Relaxed point defects in Re3B4 (P63/mmc)

Each is one defect in a periodic cell, named by the atoms that it adds and removes. Nearby atoms may have rearranged, and its site needn't be the most stable one. Unless it was free, the lattice is the bulk crystal's, which may come from another functional.

Cu in place of one Re atom (B72CuRe53), relaxed in PBEsol:
126
Lattice="-8.6007 0 0 4.3004 -7.4485 0 0 0 19.2314" pbc="T T T"
Re -2.865 -6.62 1.08
Re 0.002 -6.62 1.083
Re 2.869 -6.62 1.08
Re -4.298 -4.137 1.08
Re -1.434 -4.138 1.08
Re 1.438 -4.138 1.08
Re -5.732 -1.654 1.083
Re -2.865 -1.654 1.083
Re 0.002 -1.651 1.08
B -4.298 -5.792 2.58
B -1.431 -5.792 2.577
B 1.435 -5.792 2.577
B -5.732 -3.308 2.577
B -2.865 -3.308 2.577
B 0.002 -3.309 2.577
B -7.165 -0.827 2.577
B -4.298 -0.826 2.576
B -1.432 -0.827 2.577
B -2.866 -6.619 3.295
B 0.002 -6.621 3.296
B 2.87 -6.619 3.295
B -4.298 -4.139 3.295
B -1.431 -4.136 3.296
B 1.435 -4.136 3.296
B -5.73 -1.653 3.296
B -2.866 -1.653 3.296
B 0.002 -1.655 3.296
Re -4.298 -5.792 4.798
Re -1.433 -5.792 4.814
Re 1.437 -5.792 4.814
Re -5.731 -3.311 4.814
Re -2.866 -3.311 4.814
Re 0.002 -3.309 4.809
Re -7.166 -0.825 4.814
Re -4.298 -0.826 4.812
Re -1.431 -0.825 4.814
B -2.862 -6.621 6.335
B 0.002 -6.621 6.33
B 2.866 -6.621 6.335
B -4.298 -4.134 6.335
B -1.431 -4.137 6.326
B 1.435 -4.137 6.326
B -5.731 -1.654 6.33
B -2.866 -1.654 6.33
B 0.002 -1.654 6.326
B -4.298 -5.792 7.02
B 0.002 -3.309 7.041
B -4.298 -0.826 7.049
B -1.434 -5.796 7.051
B 1.438 -5.797 7.051
B -5.727 -3.309 7.051
B -2.87 -3.309 7.051
B -7.163 -0.822 7.051
B -1.434 -0.822 7.051
Re -2.878 -6.612 8.538
Re 0.002 -6.616 8.539
Re 2.882 -6.612 8.538
Re -4.298 -4.152 8.538
Re -1.428 -4.135 8.537
Re 1.432 -4.135 8.537
Re -5.735 -1.656 8.539
Re -2.862 -1.656 8.539
Re 0.002 -1.658 8.537
Re -1.418 -5.797 10.688
Re 1.422 -5.797 10.688
Re -5.734 -3.295 10.688
Re -2.863 -3.295 10.688
Re 0.002 -3.309 10.697
Re -7.154 -0.836 10.688
Re -4.298 -0.826 10.696
Re -1.443 -0.836 10.688
Cu -4.299 -5.792 10.757
B -2.848 -6.63 12.2
B 0.002 -6.621 12.191
B 2.852 -6.63 12.2
B -4.298 -4.117 12.2
B -1.432 -4.137 12.183
B 1.436 -4.137 12.183
B -5.73 -1.653 12.191
B -2.866 -1.653 12.191
B 0.002 -1.654 12.183
B -4.298 -5.792 12.921
B -1.428 -5.788 12.904
B 1.432 -5.788 12.904
B -5.737 -3.308 12.904
B -2.859 -3.308 12.904
B 0.002 -3.309 12.91
B -7.167 -0.832 12.904
B -4.298 -0.826 12.911
B -1.43 -0.832 12.904
Re -2.87 -6.617 14.403
Re 0.002 -6.621 14.424
Re 2.874 -6.617 14.403
Re -4.298 -4.143 14.403
Re -1.429 -4.135 14.419
Re 1.433 -4.135 14.419
Re -5.731 -1.654 14.424
Re -2.866 -1.654 14.424
Re 0.002 -1.657 14.419
B -4.298 -5.792 15.949
B -1.431 -5.791 15.935
B 1.435 -5.791 15.935
B -5.733 -3.309 15.935
B -2.864 -3.309 15.935
B 0.002 -3.309 15.939
B -7.166 -0.827 15.935
B -4.298 -0.826 15.938
B -1.431 -0.827 15.935
B -2.862 -6.621 16.652
B 0.002 -6.62 16.654
B 2.866 -6.621 16.652
B -4.298 -4.134 16.652
B -1.431 -4.137 16.652
B 1.435 -4.137 16.652
B -5.732 -1.654 16.654
B -2.865 -1.654 16.654
B 0.002 -1.654 16.652
Re -4.298 -5.792 18.144
Re -1.432 -5.794 18.149
Re 1.435 -5.794 18.149
Re -5.73 -3.308 18.149
Re -2.866 -3.308 18.149
Re 0.002 -3.309 18.149
Re -7.164 -0.826 18.149
Re -4.298 -0.827 18.148
Re -1.433 -0.826 18.149

Cu in place of one B atom (B71CuRe54), relaxed in PBEsol:
126
Lattice="-8.6007 0 0 4.3004 -7.4485 0 0 0 19.2314" pbc="T T T"
Re -2.867 -6.621 1.086
Re 0 -6.62 1.087
Re 2.867 -6.621 1.086
Re -4.3 -4.138 1.086
Re -1.431 -4.137 1.086
Re 1.431 -4.137 1.086
Re -5.735 -1.656 1.087
Re -2.866 -1.656 1.087
Re 0 -1.658 1.086
B -4.3 -5.793 2.578
B -1.433 -5.792 2.577
B 1.433 -5.792 2.577
B -5.735 -3.311 2.577
B -2.866 -3.311 2.577
B 0 -3.31 2.58
B -7.168 -0.829 2.577
B -4.3 -0.828 2.575
B -1.433 -0.829 2.577
B -2.865 -6.622 3.289
B 0 -6.621 3.291
B 2.865 -6.622 3.289
B -4.3 -4.136 3.289
B -1.434 -4.138 3.29
B 1.434 -4.138 3.29
B -5.734 -1.655 3.291
B -2.867 -1.655 3.291
B 0 -1.655 3.29
Re -4.3 -5.793 4.806
Re -1.433 -5.792 4.801
Re 1.433 -5.792 4.801
Re -5.735 -3.311 4.801
Re -2.866 -3.311 4.801
Re 0 -3.31 4.802
Re -7.168 -0.828 4.801
Re -4.3 -0.828 4.804
Re -1.433 -0.828 4.801
B -2.865 -6.622 6.311
B 0 -6.621 6.314
B 2.865 -6.622 6.311
B -4.3 -4.136 6.311
B -1.432 -4.137 6.318
B 1.432 -4.137 6.318
B -5.734 -1.655 6.314
B -2.867 -1.655 6.314
B 0 -1.657 6.318
B -4.3 -5.793 7.029
B -1.43 -5.791 7.026
B 1.43 -5.791 7.026
B -5.737 -3.309 7.026
B -2.863 -3.309 7.026
B 0 -3.31 7.031
B -7.168 -0.831 7.026
B -4.3 -0.828 7.026
B -1.433 -0.831 7.026
Re -2.859 -6.626 8.513
Re 0 -6.627 8.521
Re 2.859 -6.626 8.513
Re -4.3 -4.128 8.513
Re -1.434 -4.139 8.519
Re 1.434 -4.139 8.519
Re -5.728 -1.652 8.521
Re -2.872 -1.652 8.521
Re 0 -1.654 8.519
Re -4.3 -5.793 10.56
Re -1.42 -5.789 10.681
Re 1.42 -5.789 10.681
Re -5.745 -3.301 10.681
Re -2.856 -3.301 10.681
Re 0 -3.31 10.692
Re -7.164 -0.842 10.681
Re -4.3 -0.828 10.689
Re -1.436 -0.842 10.681
B -2.76 -6.683 12.138
B 2.76 -6.683 12.138
B -4.3 -4.015 12.138
B 0 -6.619 12.195
B -1.433 -4.138 12.193
B 1.433 -4.138 12.193
B -5.735 -1.656 12.195
B -2.865 -1.656 12.195
B 0 -1.656 12.193
Cu -4.3 -5.793 12.887
B -1.434 -5.793 12.909
B 1.434 -5.793 12.909
B -5.734 -3.311 12.909
B -2.867 -3.311 12.909
B 0 -3.31 12.912
B -7.168 -0.827 12.909
B -4.3 -0.828 12.904
B -1.433 -0.827 12.909
Re 0 -6.621 14.432
Re -1.441 -4.142 14.431
Re 1.441 -4.142 14.431
Re -5.734 -1.655 14.432
Re -2.867 -1.655 14.432
Re 0 -1.646 14.431
Re -2.796 -6.662 14.501
Re 2.796 -6.662 14.501
Re -4.3 -4.057 14.501
B -4.3 -5.793 15.936
B 0 -3.31 15.948
B -1.424 -5.791 15.966
B 1.424 -5.791 15.966
B -5.74 -3.303 15.966
B -2.861 -3.303 15.966
B -7.164 -0.837 15.966
B -4.3 -0.828 15.956
B -1.437 -0.837 15.966
B -2.869 -6.619 16.677
B 0 -6.62 16.674
B 2.869 -6.619 16.677
B -4.3 -4.141 16.677
B -1.43 -4.136 16.667
B 1.43 -4.136 16.667
B -5.735 -1.656 16.674
B -2.866 -1.656 16.674
B 0 -1.659 16.667
Re -4.3 -5.793 18.177
Re -1.432 -5.79 18.168
Re 1.432 -5.79 18.168
Re -5.737 -3.311 18.168
Re -2.864 -3.311 18.168
Re 0 -3.31 18.159
Re -7.169 -0.83 18.168
Re -4.3 -0.828 18.159
Re -1.432 -0.83 18.168
